Relaxed crystal structures

Cu2Ge2O7 (C2/m), relaxed in r2SCAN:
{"group": "C2/m", "cell": {"a": 6.005, "b": 8.556, "c": 4.904, "beta": 100.19}, "sites": [["Cu", "4g", 0, 0.3128, 0], ["Ge", "4i", 0.2536, 0, 0.3876], ["O", "2c", 0, 0, 0.5], ["O", "4i", 0.4312, 0, 0.7303], ["O", "8j", 0.2391, 0.1786, 0.2018]]}

Cu3GeO5 (Pmm2), relaxed in PBEsol:
{"group": "Pmm2", "cell": {"a": 10.616, "b": 2.983, "c": 3.092}, "sites": [["Cu", "1a", 0, 0, 0.5], ["Cu", "2f", 0.232, 0.5, 0.0208], ["Ge", "1c", 0.5, 0, 0.2495], ["O", "2e", 0.1149, 0, -0.0015], ["O", "2e", 0.3443, 0, 0.033], ["O", "1d", 0.5, 0.5, 0.5652]]}

Cu3GeO5 (P-1), relaxed in r2SCAN:
{"group": "P-1", "cell": {"a": 7.332, "b": 5.289, "c": 5.608, "alpha": 116.58, "beta": 94.87, "gamma": 74.21}, "sites": [["Cu", "1a", 0, 0, 0], ["Cu", "1b", 0, 0, 0.5], ["Cu", "2i", 0.3922, 0.8114, 0.0132], ["Cu", "2i", 0.5726, 0.2238, 0.4929], ["Ge", "2i", 0.7974, 0.5992, 0.005], ["O", "2i", 0.3931, 0.227, 0.1988], ["O", "2i", 0.6183, 0.5944, 0.2143], ["O", "2i", 0.9943, 0.4095, 0.1701], ["O", "2i", 0.8054, 0.9918, 0.2406], ["O", "2i", 0.2231, 0.7808, 0.2519]]}

CuGeO3 (P2/m), relaxed in r2SCAN:
{"group": "P2/m", "cell": {"a": 6.115, "b": 2.873, "c": 5.929, "beta": 109.14}, "sites": [["Cu", "1f", 0, 0.5, 0.5], ["Cu", "1g", 0.5, 0, 0.5], ["Ge", "1a", 0, 0, 0], ["Ge", "1e", 0.5, 0.5, 0], ["O", "2m", 0.133, 0, 0.3467], ["O", "2m", 0.559, 0, 0.2152], ["O", "2n", 0.189, 0.5, 0.9788]]}

Cu2GeO4 (P2/m), relaxed in r2SCAN:
{"group": "P2/m", "cell": {"a": 6.054, "b": 2.867, "c": 8.19, "beta": 93.07}, "sites": [["Cu", "2n", 0.8768, 0.5, 0.3398], ["Cu", "2m", 0.3712, 0, 0.3483], ["Ge", "1a", 0, 0, 0], ["Ge", "1e", 0.5, 0.5, 0], ["O", "2m", 0.0531, 0, 0.2411], ["O", "2m", 0.4907, 0, 0.1451], ["O", "2n", 0.192, 0.5, 0.975], ["O", "2m", 0.7015, 0, 0.4331]]}

Cu3GeO5 (P2/m), relaxed in r2SCAN:
{"group": "P2/m", "cell": {"a": 6.035, "b": 2.87, "c": 10.73, "beta": 95.61}, "sites": [["Cu", "2n", 0.1961, 0.5, 0.2592], ["Cu", "2m", 0.699, 0, 0.2671], ["Cu", "1f", 0, 0.5, 0.5], ["Cu", "1g", 0.5, 0, 0.5], ["Ge", "1a", 0, 0, 0], ["Ge", "1e", 0.5, 0.5, 0], ["O", "2m", 0.9945, 0, 0.186], ["O", "2m", 0.5414, 0, 0.1104], ["O", "2n", 0.8029, 0.5, 0.9792], ["O", "2m", 0.3919, 0, 0.3287], ["O", "2m", 0.8011, 0, 0.4394]]}
